Relaxed structures: P63/mmc Ti2InN(0001) on Fm-3m Rb2O(111)

7 cells of Ti2InN(0001) on 3 of Rb2O(111), with [1-540] along [1-21]; the film is strained by +1.3% and +1.3% in the plane and −0.8% along its normal. The learned potential PET-MAD placed the film on the substrate, for up to three pairs of terminations. DFT then relaxed up to 6 Å on each side of the interface, with the rest of the substrate held and the rest of the film rigid, and the same atoms of each slab alone.

The interface (14 In, 14 N, 15 O, 30 Rb and 28 Ti atoms), relaxed in r2SCAN+rVV10:
101
Lattice="0 8.2129 0 -7.1125 -4.1064 0 0 0 46.08" pbc="T T F"
Rb -7.107 1.365 6.624
Rb -2.366 1.365 6.624
Rb -4.736 5.471 6.624
O -2.377 -1.369 7.794
O -4.748 2.737 7.794
O -0.007 2.737 7.794
Rb -4.739 -0.002 8.741
Rb -7.11 4.105 8.741
Rb -2.368 4.105 8.741
Rb -4.742 2.737 10.706
Rb 0 2.737 10.706
Rb -2.371 6.843 10.706
O -4.742 0 11.688
O 0 0 11.688
O -2.371 4.106 11.688
Rb -4.742 -2.738 12.656
Rb -2.371 1.369 12.656
Rb 0 5.475 12.656
Rb -4.742 0 14.591
Rb 0 0 14.591
Rb -2.371 4.106 14.591
O -4.742 -2.738 15.559
O -2.371 1.369 15.559
O 0 5.475 15.559
Rb -2.371 -1.369 16.527
Rb -4.742 2.738 16.527
Rb 0 2.738 16.527
Rb -4.742 -2.738 18.463
Rb -2.371 1.369 18.463
Rb 0 5.475 18.463
O -2.371 -1.369 19.431
O -4.742 2.738 19.431
O 0 2.738 19.431
Rb -4.74 -0.002 20.432
Rb -7.11 4.107 20.417
Rb -2.368 4.104 20.437
Rb -7.103 -1.382 22.418
Rb -4.749 2.74 22.412
Rb -2.355 6.85 22.412
O -4.734 0 23.23
O -7.107 4.106 23.2
O -2.365 4.106 23.234
Rb -2.374 1.379 24.474
Rb -4.709 5.469 24.48
Rb -0.004 5.456 24.479
In -4.701 -0.023 27.998
In -3.684 2.917 28.015
In -0.637 3.498 28.012
In -2.661 5.846 28
In -5.735 -2.95 28.078
In -1.643 0.55 28.074
In -6.718 2.34 28.082
Ti -2.001 2.326 30.449
Ti -4.033 4.672 30.448
Ti -0.988 5.258 30.449
Ti -6.069 -1.189 30.456
Ti -3.019 -0.612 30.453
Ti -5.047 1.738 30.457
Ti -7.083 4.088 30.47
N -4.375 -1.781 31.538
N -6.407 0.57 31.539
N -3.354 1.154 31.537
N -0.31 1.743 31.543
N -5.386 3.499 31.542
N -2.343 4.086 31.536
N -1.328 7.018 31.541
Ti -5.724 -2.954 32.612
Ti -4.71 -0.021 32.61
Ti -1.665 0.566 32.612
Ti -6.743 2.323 32.613
Ti -3.692 2.911 32.61
Ti -0.647 3.5 32.611
Ti -2.679 5.844 32.61
In -6.074 -1.2 34.981
In -3.026 -0.613 34.981
In -5.058 1.733 34.981
In -2.01 2.32 34.981
In -7.09 4.08 34.981
In -4.042 4.667 34.981
In -0.993 5.253 34.981
Ti -5.732 -2.963 37.332
Ti -4.716 -0.03 37.332
Ti -1.667 0.557 37.332
Ti -6.748 2.317 37.332
Ti -3.7 2.903 37.332
Ti -0.651 3.49 37.332
Ti -2.684 5.837 37.332
N -4.378 -1.788 38.395
N -6.41 0.558 38.395
N -3.362 1.145 38.395
N -0.314 1.731 38.395
N -5.394 3.491 38.395
N -2.346 4.078 38.395
N -1.33 7.011 38.395
Ti -6.068 -1.206 39.474
Ti -3.02 -0.619 39.474
Ti -5.052 1.728 39.474
Ti -2.004 2.314 39.474
Ti -7.084 4.074 39.474
Ti -4.036 4.661 39.474
Ti -0.988 5.247 39.474

The strained slab of P63/mmc Ti2InN(0001) alone (14 In, 14 N and 28 Ti atoms), relaxed in r2SCAN+rVV10:
56
Lattice="0 8.2129 0 -7.1125 -4.1064 0 0 0 25.6" pbc="T T F"
In -5.702 -2.946 7.103
In -4.686 -0.013 7.103
In -1.637 0.573 7.103
In -6.718 2.333 7.103
In -3.67 2.92 7.103
In -0.621 3.506 7.103
In -2.653 5.853 7.103
Ti -6.054 -1.186 9.504
Ti -3.006 -0.599 9.504
Ti -5.038 1.747 9.504
Ti -1.99 2.334 9.504
Ti -7.07 4.094 9.504
Ti -4.022 4.681 9.504
Ti -0.973 5.267 9.504
N -4.36 -1.769 10.593
N -6.392 0.577 10.593
N -3.344 1.164 10.593
N -0.295 1.751 10.593
N -5.376 3.511 10.593
N -2.328 4.097 10.593
N -1.312 7.03 10.593
Ti -5.712 -2.943 11.661
Ti -4.696 -0.01 11.661
Ti -1.648 0.577 11.661
Ti -6.728 2.337 11.661
Ti -3.68 2.924 11.661
Ti -0.632 3.51 11.661
Ti -2.664 5.857 11.661
In -6.059 -1.185 14.033
In -3.011 -0.599 14.033
In -5.043 1.748 14.033
In -1.995 2.335 14.033
In -7.075 4.095 14.033
In -4.027 4.681 14.033
In -0.979 5.268 14.033
Ti -5.717 -2.948 16.384
Ti -4.701 -0.015 16.384
Ti -1.653 0.572 16.384
Ti -6.733 2.331 16.384
Ti -3.685 2.918 16.384
Ti -0.637 3.505 16.384
Ti -2.669 5.851 16.384
N -4.363 -1.774 17.447
N -6.395 0.573 17.447
N -3.347 1.159 17.447
N -0.299 1.746 17.447
N -5.379 3.506 17.447
N -2.331 4.093 17.447
N -1.315 7.026 17.447
Ti -6.053 -1.191 18.526
Ti -3.005 -0.604 18.526
Ti -5.037 1.742 18.526
Ti -1.989 2.329 18.526
Ti -7.069 4.089 18.526
Ti -4.021 4.675 18.526
Ti -0.973 5.262 18.526

The interface (14 In, 14 N, 15 O, 30 Rb and 28 Ti atoms), relaxed in r2SCAN+rVV10:
101
Lattice="0 8.2129 0 -7.1125 -4.1064 0 0 0 46.08" pbc="T T F"
Rb -7.107 1.365 6.78
Rb -2.366 1.365 6.78
Rb -4.736 5.471 6.78
O -2.377 -1.369 7.949
O -4.748 2.737 7.949
O -0.007 2.737 7.949
Rb -4.739 -0.002 8.897
Rb -7.11 4.105 8.897
Rb -2.368 4.105 8.897
Rb -4.742 2.737 10.862
Rb 0 2.737 10.862
Rb -2.371 6.843 10.862
O -4.742 0 11.844
O 0 0 11.844
O -2.371 4.106 11.844
Rb -4.742 -2.738 12.812
Rb -2.371 1.369 12.812
Rb 0 5.475 12.812
Rb -4.742 0 14.747
Rb 0 0 14.747
Rb -2.371 4.106 14.747
O -4.742 -2.738 15.715
O -2.371 1.369 15.715
O 0 5.475 15.715
Rb -2.371 -1.369 16.683
Rb -4.742 2.738 16.683
Rb 0 2.738 16.683
Rb -4.742 -2.738 18.619
Rb -2.371 1.369 18.619
Rb 0 5.475 18.619
O -2.371 -1.369 19.587
O -4.742 2.738 19.587
O 0 2.738 19.587
Rb -4.741 -0.002 20.569
Rb -2.373 4.11 20.559
Rb 0 8.21 20.57
Rb -2.38 -1.362 22.594
Rb -4.74 2.735 22.59
Rb -0.003 2.749 22.584
O -4.749 0.004 23.325
O -0.003 0.002 23.339
O -2.37 4.111 23.333
Rb -4.748 -2.74 24.703
Rb -2.351 1.39 24.712
Rb -0.011 5.487 24.709
Ti -6.356 -2.499 28.505
Ti -1.282 -0.739 28.499
Ti -4.329 -0.156 28.484
Ti -2.295 2.19 28.515
Ti -5.343 2.776 28.5
Ti -0.264 4.541 28.514
Ti -3.315 5.125 28.502
N -2.966 -1.319 29.569
N -6.012 -0.734 29.575
N -0.933 1.025 29.578
N -3.983 1.612 29.575
N -7.03 2.202 29.58
N -1.95 3.961 29.578
N -4.998 4.546 29.579
Ti -4.654 -1.899 30.664
Ti -2.629 0.441 30.665
Ti -5.671 1.027 30.664
Ti -0.595 2.79 30.668
Ti -3.643 3.378 30.666
Ti -6.691 3.964 30.664
Ti -1.611 5.724 30.666
In -6.352 -2.496 33.042
In -4.32 -0.15 33.042
In -2.288 2.197 33.042
In -5.336 2.784 33.042
In -0.256 4.543 33.042
In -3.304 5.13 33.042
In -1.272 7.477 33.042
Ti -4.661 -1.912 35.388
Ti -2.629 0.435 35.388
Ti -5.677 1.021 35.388
Ti -0.597 2.781 35.388
Ti -3.645 3.368 35.388
Ti -6.693 3.955 35.388
Ti -1.613 5.715 35.388
N -2.969 -1.324 36.467
N -6.017 -0.738 36.467
N -0.937 1.022 36.467
N -3.985 1.609 36.467
N -7.033 2.196 36.467
N -1.953 3.955 36.467
N -5.001 4.542 36.467
Ti -6.354 -2.499 37.557
Ti -4.322 -0.152 37.557
Ti -2.29 2.194 37.557
Ti -5.338 2.781 37.557
Ti -0.258 4.541 37.557
Ti -3.306 5.128 37.557
Ti -1.274 7.474 37.557
In -4.662 -1.914 40.001
In -2.63 0.432 40.001
In -5.678 1.019 40.001
In -0.597 2.779 40.001
In -3.646 3.366 40.001
In -6.694 3.952 40.001
In -1.613 5.712 40.001

The strained slab of P63/mmc Ti2InN(0001) alone (14 In, 14 N and 28 Ti atoms), relaxed in r2SCAN+rVV10:
56
Lattice="0 8.2129 0 -7.1125 -4.1064 0 0 0 25.6" pbc="T T F"
Ti -6.383 -2.442 7.02
Ti -1.302 -0.682 7.021
Ti -4.351 -0.095 7.02
Ti -2.318 2.252 7.021
Ti -5.367 2.838 7.02
Ti -0.286 4.598 7.02
Ti -3.334 5.185 7.021
N -2.987 -1.261 8.098
N -6.035 -0.675 8.098
N -0.955 1.085 8.098
N -4.003 1.672 8.098
N -7.051 2.259 8.098
N -1.971 4.018 8.098
N -5.019 4.605 8.098
Ti -4.678 -1.844 9.189
Ti -2.646 0.503 9.189
Ti -5.694 1.09 9.19
Ti -0.614 2.849 9.19
Ti -3.662 3.436 9.19
Ti -6.71 4.023 9.19
Ti -1.63 5.782 9.19
In -6.374 -2.436 11.566
In -1.293 -0.676 11.566
In -4.342 -0.09 11.566
In -2.309 2.257 11.566
In -5.358 2.844 11.566
In -0.277 4.603 11.566
In -3.326 5.19 11.566
Ti -4.682 -1.852 13.912
Ti -2.65 0.495 13.912
Ti -5.699 1.081 13.912
Ti -0.618 2.841 13.912
Ti -3.666 3.428 13.912
Ti -6.715 4.014 13.912
Ti -1.634 5.774 13.912
N -2.99 -1.264 14.992
N -6.038 -0.678 14.992
N -0.958 1.082 14.992
N -4.006 1.669 14.992
N -7.055 2.256 14.992
N -1.974 4.015 14.992
N -5.022 4.602 14.992
Ti -6.376 -2.439 16.081
Ti -1.295 -0.679 16.081
Ti -4.344 -0.092 16.081
Ti -2.312 2.254 16.081
Ti -5.36 2.841 16.081
Ti -0.279 4.601 16.081
Ti -3.328 5.187 16.081
In -4.683 -1.854 18.525
In -2.651 0.492 18.525
In -5.699 1.079 18.525
In -0.619 2.839 18.525
In -3.667 3.425 18.525
In -6.715 4.012 18.525
In -1.635 5.772 18.525
